Relaxed structures from a DFT study of As on Si's site next to a vacancy of C in SiC (P63mc)

They can include metastable forms and reference structures, such as a clean host or a free molecule. Learned potentials proposed many of the starting structures, and made any amorphous part.

A periodic cell (AsC79Si79, charge +1), relaxed in HSE06:
159
Lattice="-6.1558 10.6622 0 7.6948 -2.6655 -10.0772 -12.3116 -5.3311 0" pbc="T T T"
Si 0.004 -5.331 -10.074
Si 1.55 -2.671 -10.072
Si 4.605 -2.681 -10.075
Si -3.077 0.003 -10.073
Si 0 0.012 -10.072
Si 1.52 2.66 -10.071
Si -0.003 5.329 -10.069
Si -4.602 2.675 -9.981
Si -1.549 2.668 -9.978
Si -3.08 5.319 -9.979
C -6.158 -5.334 -8.199
C -3.074 -5.333 -8.198
C -7.698 -2.662 -8.196
C -4.617 -2.662 -8.198
C -1.536 -2.664 -8.194
C 1.54 -2.67 -8.187
C 4.614 -2.675 -8.192
C -9.234 0.001 -8.19
C -6.154 0.008 -8.193
C -3.076 0.006 -8.188
C -0.005 0.003 -8.187
C 3.073 0.001 -8.195
C -10.771 2.662 -8.195
C -7.688 2.664 -8.193
C 1.532 2.667 -8.186
C -6.149 5.33 -8.189
C -0.003 5.328 -8.182
C -4.618 2.665 -8.131
C -1.537 2.664 -8.13
C -3.078 5.332 -8.13
Si -4.616 -6.222 -7.575
Si -6.159 -3.553 -7.577
Si -3.076 -3.553 -7.574
Si -0.002 -3.554 -7.556
Si -7.695 -0.888 -7.562
Si -4.617 -0.883 -7.567
Si -1.54 -0.89 -7.555
Si 1.537 -0.889 -7.559
Si 4.611 -0.892 -7.573
Si -9.233 1.778 -7.561
Si 3.078 1.778 -7.562
Si -7.69 4.44 -7.567
Si 1.541 4.444 -7.553
Si 0.002 7.108 -7.557
Si -6.167 1.771 -7.537
Si -3.078 1.767 -7.518
Si 0.011 1.77 -7.534
Si -4.625 4.448 -7.518
Si -1.53 4.448 -7.516
Si -3.078 7.121 -7.536
C -7.705 -6.226 -5.688
C -9.234 -3.554 -5.667
C -6.159 -3.552 -5.687
C -3.075 -3.552 -5.684
C -10.772 -0.888 -5.66
C -7.694 -0.888 -5.667
C -4.617 -0.877 -5.682
C -1.54 -0.888 -5.661
C 1.536 -0.889 -5.664
C -12.312 1.777 -5.663
C -9.233 1.778 -5.666
C -10.773 4.439 -5.686
C -7.684 4.437 -5.682
C -6.156 7.107 -5.662
C -6.16 1.775 -5.649
C -3.078 1.775 -5.638
C 0.004 1.774 -5.647
C -4.618 4.444 -5.638
C -1.537 4.444 -5.637
C -3.079 7.112 -5.649
Si -6.164 -5.335 -5.096
Si -7.693 -2.666 -5.051
Si -4.618 -2.658 -5.093
Si -9.228 5.327 -5.092
Si -10.768 -2.665 -5.035
Si -1.541 -2.667 -5.046
Si -12.307 0.003 -5.03
Si -9.232 0.001 -5.041
Si -6.157 -0.004 -5.04
Si -3.08 -0.005 -5.035
Si 0 -0.003 -5.034
Si 3.078 -0.001 -5.048
Si -13.849 2.67 -5.041
Si -10.772 2.668 -5.049
Si -7.698 2.667 -5.04
Si -4.621 2.663 -5.024
Si -1.535 2.664 -5.023
Si -6.161 5.333 -5.035
Si -3.078 5.335 -5.023
Si -4.62 7.999 -5.035
C -9.232 -5.332 -3.154
C -7.69 -2.668 -3.156
C -4.618 -2.618 -3.228
C -9.232 0.001 -3.151
C -10.772 2.671 -3.154
C -12.354 5.307 -3.231
C -9.193 5.307 -3.227
C -7.7 7.993 -3.152
C -10.769 -2.665 -3.148
C -12.309 0.003 -3.144
C -6.156 -0.002 -3.147
C -3.08 -0.004 -3.144
C 0 -0.003 -3.146
C -13.849 2.669 -3.149
C -7.697 2.667 -3.146
C -4.619 2.665 -3.14
C -1.538 2.664 -3.14
C -6.161 5.332 -3.144
C -3.079 5.334 -3.139
C -4.62 7.997 -3.147
Si -10.77 -4.443 -2.522
Si -7.693 -4.443 -2.536
Si -12.309 -1.777 -2.518
Si -9.23 -1.777 -2.522
Si -6.155 -1.779 -2.533
Si -3.081 -1.781 -2.531
Si -13.849 0.892 -2.518
Si -10.77 0.891 -2.521
Si -7.695 0.888 -2.522
Si -4.617 0.887 -2.517
Si -1.538 0.885 -2.518
Si -15.391 3.555 -2.523
Si -12.311 3.557 -2.533
Si -9.235 3.556 -2.532
Si -6.158 3.555 -2.517
Si -3.078 3.555 -2.515
As -10.775 6.218 -2.503
Si -7.699 6.219 -2.53
Si -4.621 6.222 -2.517
Si -6.159 8.883 -2.519
C -10.755 -4.445 -0.627
C -12.311 -1.78 -0.626
C -9.225 -1.778 -0.627
C -6.133 -1.823 -0.628
C -13.847 0.906 -0.625
C -10.77 0.896 -0.626
C -7.693 0.89 -0.625
C -4.617 0.883 -0.624
C -1.543 0.871 -0.625
C -15.387 3.557 -0.629
C -12.278 3.603 -0.629
C -9.263 3.597 -0.627
C -6.163 3.557 -0.624
C -3.079 3.557 -0.624
C -13.792 6.225 -0.63
C -7.754 6.224 -0.625
C -4.637 6.222 -0.623
C -9.259 8.83 -0.627
C -6.163 8.879 -0.624
Si -10.768 -2.666 -0.006
Si -12.312 0.002 -0.005
Si -9.232 0.001 -0.002
Si -13.848 2.686 0.001
Si -4.619 2.668 -0.002
Si -1.542 2.66 -0.006
Si -15.371 5.324 0
Si -3.084 5.338 -0.004
Si -4.62 7.998 0.001
Si -6.15 10.657 -0.003

A periodic cell (AsC79Si79, charge +1), relaxed in HSE06:
159
Lattice="-6.1558 10.6622 0 7.6948 -2.6655 -10.0772 -12.3116 -5.3311 0" pbc="T T T"
Si -6.151 -5.331 -10.072
Si -0.01 -5.323 -10.075
Si -4.614 -2.662 -10.074
Si -1.544 -2.66 -10.073
Si 1.533 -2.653 -10.074
Si 4.614 -2.663 -10.076
Si 7.688 -2.666 -10.074
Si -4.655 2.673 -10.055
Si -1.557 2.68 -10.072
Si -3.101 5.363 -10.054
C -6.147 -5.333 -8.175
C -3.069 -5.338 -8.182
C -7.693 -2.667 -8.188
C -4.609 -2.67 -8.177
C -1.542 -2.669 -8.179
C 1.538 -2.661 -8.187
C 4.618 -2.665 -8.187
C -9.233 -0.003 -8.191
C -6.152 -0.004 -8.191
C -3.07 0.007 -8.203
C -0.004 0.006 -8.202
C 3.08 0 -8.19
C -10.771 2.668 -8.178
C -7.694 2.656 -8.191
C -4.623 2.663 -8.177
C -1.54 2.67 -8.192
C 1.534 2.666 -8.202
C -6.15 5.333 -8.189
C -3.077 5.343 -8.176
C 0 5.325 -8.203
Si -6.155 -3.553 -7.553
Si 0.004 -3.554 -7.558
Si -7.693 -0.891 -7.559
Si -4.61 -0.888 -7.563
Si -1.538 -0.887 -7.563
Si 1.538 -0.885 -7.562
Si 4.619 -0.889 -7.556
Si -9.232 1.772 -7.559
Si -6.154 1.768 -7.557
Si -3.077 1.778 -7.559
Si -0.001 1.779 -7.562
Si 3.077 1.778 -7.563
Si -7.679 4.431 -7.577
Si -4.611 4.443 -7.557
Si -1.537 4.447 -7.557
Si 1.539 4.441 -7.564
Si 0 7.106 -7.562
Si -4.605 -6.216 -7.547
Si -3.074 -3.568 -7.549
Si -3.077 7.116 -7.55
C -7.691 -6.219 -5.66
C -9.235 -3.553 -5.667
C -6.156 -3.552 -5.656
C -10.769 -0.889 -5.668
C -7.691 -0.889 -5.664
C -4.606 -0.895 -5.666
C -1.537 -0.897 -5.667
C 1.538 -0.89 -5.667
C -12.305 1.78 -5.664
C -9.225 1.776 -5.663
C -6.138 1.762 -5.667
C -3.066 1.771 -5.666
C 0.003 1.773 -5.667
C -7.644 4.413 -5.685
C -4.592 4.434 -5.667
C -1.527 4.443 -5.663
C -6.149 7.1 -5.663
C -3.072 7.11 -5.658
C -3.07 -3.583 -5.614
C -10.746 4.453 -5.611
Si -7.668 2.64 -5.055
Si -9.146 5.282 -5.067
Si -6.117 5.32 -5.056
Si -6.164 -5.322 -5.034
Si -7.702 -2.663 -5.037
Si -4.624 -2.666 -5.036
Si -1.528 -2.672 -5.044
Si -12.302 0.002 -5.04
Si -9.231 -0.003 -5.043
Si -6.15 -0.008 -5.039
Si -3.071 -0.005 -5.041
Si -0.001 -0.005 -5.042
Si 3.073 0.002 -5.04
Si -13.846 2.667 -5.038
Si -10.763 2.662 -5.043
Si -4.601 2.657 -5.044
Si -1.531 2.665 -5.04
Si 1.538 2.665 -5.041
Si -3.062 5.331 -5.039
Si -4.612 7.997 -5.041
C -9.264 -5.33 -3.152
C -10.781 -2.667 -3.15
C -9.235 0.011 -3.152
C -6.161 0.01 -3.151
C -3.075 -0.008 -3.151
C -0.019 -0.019 -3.152
C -7.654 2.648 -3.168
C -10.749 2.726 -3.159
C -4.593 2.653 -3.155
C -1.529 2.666 -3.15
C -6.105 5.305 -3.169
C -7.728 7.945 -3.16
C -4.62 7.989 -3.152
C -7.715 -2.654 -3.146
C -4.663 -2.595 -3.147
C -12.296 0.019 -3.15
C -13.849 2.669 -3.149
C -12.408 5.339 -3.146
C -3.058 5.328 -3.149
Si -9.153 3.547 -2.564
Si -7.634 6.154 -2.567
Si -10.795 -4.448 -2.519
Si -7.75 -4.424 -2.508
Si -12.307 -1.768 -2.517
Si -9.25 -1.769 -2.517
Si -6.193 -1.751 -2.507
Si -3.089 -1.777 -2.513
Si -13.84 0.893 -2.516
Si -10.757 0.91 -2.515
Si -7.692 0.883 -2.518
Si -4.613 0.881 -2.519
Si -1.541 0.887 -2.517
Si -6.118 3.534 -2.527
Si -15.396 3.558 -2.52
Si -12.324 3.568 -2.513
Si -3.063 3.551 -2.517
As -10.763 6.206 -2.513
Si -4.59 6.217 -2.52
Si -6.162 8.863 -2.515
C -9.23 3.592 -0.67
C -7.72 6.199 -0.672
C -10.784 -4.444 -0.623
C -12.311 -1.772 -0.62
C -9.243 -1.769 -0.621
C -6.173 -1.761 -0.619
C -13.848 0.89 -0.621
C -10.772 0.902 -0.625
C -7.703 0.899 -0.625
C -4.618 0.888 -0.624
C -1.542 0.889 -0.621
C -6.146 3.549 -0.636
C -15.395 3.553 -0.626
C -12.318 3.568 -0.625
C -3.072 3.553 -0.621
C -13.874 6.228 -0.619
C -4.619 6.216 -0.628
C -9.245 8.883 -0.625
C -6.163 8.879 -0.625
C -10.823 6.25 -0.543
Si -10.777 -2.665 -0.001
Si -15.387 -0.002 0.001
Si -13.855 2.666 -0.001
Si -10.777 2.682 -0.019
Si -7.689 2.678 -0.014
Si -4.609 2.663 0
Si -15.403 5.328 -0.001
Si -6.157 5.32 -0.015
Si -7.706 7.993 -0.018
Si -4.62 7.993 -0.001

A periodic cell (AsC79Si79, net moment 1 μB), relaxed in HSE06:
159
Lattice="-6.1558 10.6622 0 7.6948 -2.6655 -10.0772 -12.3116 -5.3311 0" pbc="T T T"
Si 0.011 0 -10.075
Si 1.55 2.655 -10.075
Si -0.021 5.306 -10.075
Si -1.5 2.65 -10.015
Si -4.552 2.865 -10.001
Si -3.209 5.161 -9.999
C -6.159 -5.338 -8.198
C -3.079 -5.331 -8.196
C -7.691 -2.661 -8.197
C -4.616 -2.66 -8.198
C -1.539 -2.66 -8.193
C 1.54 -2.673 -8.186
C 4.611 -2.686 -8.192
C -9.233 0.001 -8.19
C -6.15 0.016 -8.196
C -3.073 0.013 -8.191
C 0.004 -0.002 -8.186
C 3.078 -0.004 -8.194
C -10.775 2.659 -8.193
C -7.693 2.667 -8.193
C 1.544 2.662 -8.186
C -6.155 5.334 -8.189
C -0.005 5.321 -8.184
C -4.62 2.677 -8.131
C -1.52 2.654 -8.136
C -3.087 5.324 -8.13
Si -4.618 -6.224 -7.572
Si -6.156 -3.554 -7.577
Si -3.077 -3.552 -7.572
Si -0.003 -3.554 -7.557
Si -7.689 -0.883 -7.567
Si -4.613 -0.877 -7.571
Si -1.539 -0.885 -7.558
Si 1.541 -0.895 -7.559
Si 4.612 -0.902 -7.574
Si -9.233 1.778 -7.562
Si 3.084 1.775 -7.563
Si -7.691 4.442 -7.568
Si 1.54 4.44 -7.557
Si -0.002 7.099 -7.558
Si -6.155 1.783 -7.548
Si -3.077 1.78 -7.534
Si 0.015 1.768 -7.537
Si -4.625 4.448 -7.512
Si -1.539 4.438 -7.532
Si -3.08 7.101 -7.543
C -7.702 -6.227 -5.685
C -9.231 -3.555 -5.668
C -6.159 -3.552 -5.688
C -3.076 -3.553 -5.681
C -10.771 -0.89 -5.661
C -7.693 -0.886 -5.671
C -4.617 -0.879 -5.682
C -1.539 -0.889 -5.662
C 1.539 -0.892 -5.664
C -12.311 1.775 -5.662
C -9.233 1.779 -5.666
C -6.158 1.776 -5.654
C -10.773 4.441 -5.681
C -7.685 4.438 -5.68
C -6.156 7.107 -5.661
C -3.075 1.774 -5.643
C 0.01 1.77 -5.646
C -4.619 4.445 -5.629
C -1.536 4.439 -5.642
C -3.077 7.11 -5.648
Si -6.163 -5.331 -5.087
Si -7.694 -2.664 -5.051
Si -4.62 -2.66 -5.086
Si -9.226 5.327 -5.082
Si -10.767 -2.667 -5.036
Si -1.541 -2.668 -5.043
Si -12.308 0 -5.033
Si -9.232 0.002 -5.043
Si -6.155 0 -5.043
Si -3.079 -0.006 -5.035
Si 0.002 -0.006 -5.034
Si 3.078 -0.002 -5.048
Si -13.848 2.669 -5.037
Si -10.773 2.668 -5.045
Si -7.694 2.666 -5.042
Si -4.618 2.662 -5.027
Si -1.533 2.66 -5.027
Si -6.158 5.331 -5.032
Si -3.075 5.333 -5.024
Si -4.617 7.996 -5.034
C -9.237 -5.33 -3.157
C -7.698 -2.662 -3.161
C -4.626 -2.626 -3.221
C -9.234 0.005 -3.152
C -6.155 -0.002 -3.153
C -10.771 2.677 -3.153
C -7.688 2.664 -3.152
C -12.354 5.32 -3.222
C -9.186 5.304 -3.217
C -7.701 7.988 -3.151
C -10.772 -2.665 -3.148
C -12.308 0.004 -3.145
C -3.082 -0.015 -3.142
C -0.003 -0.008 -3.146
C -13.843 2.676 -3.143
C -4.613 2.659 -3.14
C -1.537 2.658 -3.14
C -6.15 5.327 -3.145
C -3.07 5.334 -3.138
C -4.619 7.996 -3.145
Si -10.777 -4.444 -2.52
Si -7.706 -4.434 -2.526
Si -12.312 -1.777 -2.517
Si -9.237 -1.772 -2.521
Si -6.165 -1.775 -2.523
Si -3.091 -1.798 -2.516
Si -13.843 0.899 -2.515
Si -10.772 0.898 -2.519
Si -7.692 0.888 -2.52
Si -4.617 0.88 -2.515
Si -1.544 0.876 -2.515
Si -9.223 3.549 -2.526
Si -6.15 3.55 -2.516
Si -15.39 3.559 -2.52
Si -12.304 3.577 -2.518
Si -3.074 3.553 -2.515
As -10.766 6.214 -2.47
Si -7.683 6.213 -2.522
Si -4.612 6.22 -2.515
Si -6.162 8.879 -2.515
C -10.782 -4.443 -0.626
C -12.323 -1.778 -0.625
C -9.253 -1.761 -0.626
C -6.173 -1.789 -0.631
C -13.832 0.93 -0.623
C -10.777 0.914 -0.625
C -7.691 0.887 -0.624
C -4.619 0.874 -0.623
C -1.564 0.851 -0.622
C -6.146 3.547 -0.624
C -15.389 3.566 -0.627
C -9.22 3.559 -0.63
C -3.073 3.56 -0.623
C -12.254 3.685 -0.621
C -13.861 6.245 -0.633
C -7.683 6.205 -0.627
C -4.611 6.221 -0.623
C -9.311 8.764 -0.619
C -6.172 8.874 -0.621
Si -10.782 -2.663 -0.006
Si -7.718 -2.649 -0.007
Si -3.114 -0.065 0
Si -15.377 0.016 -0.005
Si -12.31 0.011 -0.006
Si -9.239 0.015 -0.004
Si -6.154 -0.014 0.001
Si -1.549 2.648 -0.006
Si -13.823 2.73 -0.003
Si -10.766 2.703 -0.002
Si -4.61 2.658 -0.002
Si -15.388 5.338 -0.004
Si -4.618 7.998 -0.001
Si -6.165 10.651 -0.003

A periodic cell (AsC79Si79, net moment 1 μB), relaxed in HSE06:
159
Lattice="-6.1558 10.6622 0 7.6948 -2.6655 -10.0772 -12.3116 -5.3311 0" pbc="T T T"
Si 1.536 -2.657 -10.075
Si 0.005 0.009 -10.075
Si -4.642 2.674 -10.063
Si 1.541 2.657 -10.074
Si -3.093 5.351 -10.061
Si -1.543 2.672 -10.049
C -6.156 -5.327 -8.195
C -3.075 -5.332 -8.198
C -7.695 -2.664 -8.191
C -4.616 -2.661 -8.197
C -1.538 -2.666 -8.192
C 1.539 -2.663 -8.186
C 4.62 -2.666 -8.187
C -9.235 0 -8.19
C -6.156 0.002 -8.193
C -3.074 0.005 -8.191
C 0 0.001 -8.185
C 3.079 0 -8.189
C -10.772 2.664 -8.194
C -7.696 2.661 -8.197
C -4.622 2.665 -8.179
C -1.543 2.672 -8.168
C 1.54 2.663 -8.184
C -6.152 5.334 -8.195
C -3.077 5.34 -8.176
C 0 5.332 -8.186
Si -4.618 -6.217 -7.573
Si -6.156 -3.55 -7.565
Si -3.08 -3.554 -7.572
Si 0 -3.555 -7.558
Si -7.695 -0.886 -7.561
Si -4.615 -0.884 -7.564
Si -1.539 -0.892 -7.556
Si 1.539 -0.888 -7.556
Si 4.617 -0.888 -7.562
Si -9.233 1.779 -7.56
Si -6.157 1.776 -7.557
Si -3.079 1.777 -7.55
Si 0 1.776 -7.551
Si 3.079 1.777 -7.558
Si -7.687 4.438 -7.576
Si -4.615 4.444 -7.555
Si 1.539 4.442 -7.557
Si -3.076 7.114 -7.55
Si 0.005 7.11 -7.554
Si -1.537 4.449 -7.547
C -7.7 -6.217 -5.667
C -9.235 -3.554 -5.663
C -3.087 -3.555 -5.674
C -6.161 -3.548 -5.667
C -10.769 -0.886 -5.662
C -7.695 -0.884 -5.665
C -4.617 -0.886 -5.668
C -1.54 -0.908 -5.657
C 1.536 -0.894 -5.662
C -12.298 1.789 -5.656
C -9.227 1.786 -5.664
C -6.146 1.773 -5.666
C -3.069 1.77 -5.658
C 0.002 1.769 -5.657
C -7.67 4.43 -5.691
C -4.602 4.436 -5.664
C -1.528 4.447 -5.654
C -10.782 4.452 -5.678
C -6.155 7.097 -5.663
C -3.073 7.11 -5.657
Si -6.168 -5.324 -5.054
Si -4.624 -2.66 -5.053
Si -9.215 5.316 -5.09
Si -7.702 -2.659 -5.04
Si -1.548 -2.696 -5.035
Si -12.3 0.012 -5.035
Si -9.232 0.009 -5.041
Si -6.155 0.002 -5.039
Si -3.073 -0.009 -5.038
Si -0.006 -0.014 -5.038
Si 3.07 0 -5.04
Si -13.845 2.67 -5.038
Si -10.755 2.692 -5.035
Si -7.679 2.663 -5.044
Si -4.605 2.658 -5.04
Si -1.531 2.665 -5.037
Si 1.538 2.665 -5.039
Si -6.14 5.318 -5.042
Si -3.068 5.331 -5.035
Si -4.618 7.991 -5.039
C -9.261 -5.331 -3.153
C -10.78 -2.668 -3.151
C -7.715 -2.651 -3.15
C -4.662 -2.602 -3.16
C -9.231 0.02 -3.152
C -6.159 0.009 -3.151
C -4.581 2.645 -3.152
C -7.646 2.656 -3.16
C -12.402 5.343 -3.161
C -6.105 5.295 -3.158
C -4.621 7.982 -3.151
C -12.283 0.038 -3.147
C -3.071 -0.021 -3.149
C -0.024 -0.04 -3.149
C -13.842 2.675 -3.15
C -1.522 2.667 -3.148
C -10.7 2.789 -3.149
C -3.056 5.33 -3.148
C -7.754 7.87 -3.148
As -10.734 6.19 -2.558
Si -10.798 -4.457 -2.522
Si -7.742 -4.423 -2.514
Si -12.3 -1.758 -2.521
Si -9.248 -1.763 -2.521
Si -6.187 -1.754 -2.513
Si -3.082 -1.802 -2.516
Si -13.838 0.899 -2.52
Si -7.688 0.9 -2.521
Si -4.608 0.874 -2.519
Si -1.539 0.88 -2.52
Si -10.736 0.956 -2.519
Si -6.11 3.529 -2.526
Si -15.396 3.555 -2.521
Si -12.303 3.577 -2.518
Si -3.059 3.551 -2.52
Si -9.061 3.709 -2.517
Si -7.72 6 -2.508
Si -4.602 6.208 -2.52
Si -6.187 8.822 -2.518
C -10.783 -4.444 -0.629
C -12.31 -1.768 -0.628
C -9.24 -1.768 -0.628
C -6.166 -1.766 -0.623
C -13.849 0.895 -0.627
C -10.767 0.908 -0.628
C -7.694 0.899 -0.625
C -4.614 0.885 -0.623
C -1.541 0.887 -0.626
C -6.145 3.549 -0.628
C -15.394 3.554 -0.628
C -12.311 3.568 -0.625
C -9.222 3.576 -0.615
C -3.074 3.555 -0.626
C -13.868 6.228 -0.624
C -10.805 6.241 -0.558
C -7.698 6.204 -0.608
C -4.617 6.215 -0.625
C -9.239 8.877 -0.623
C -6.164 8.873 -0.627
Si -10.775 -2.663 -0.009
Si -7.701 -2.657 -0.002
Si -12.307 0.011 -0.009
Si -9.233 0.01 -0.004
Si -3.077 -0.004 -0.001
Si -0.005 -0.007 -0.007
Si -13.851 2.671 -0.005
Si -10.764 2.683 -0.008
Si -4.611 2.663 -0.001
Si -1.536 2.668 -0.006
Si -15.401 5.33 -0.005
Si -3.075 5.332 -0.003
Si -7.699 7.984 -0.003
Si -4.62 7.992 -0.003
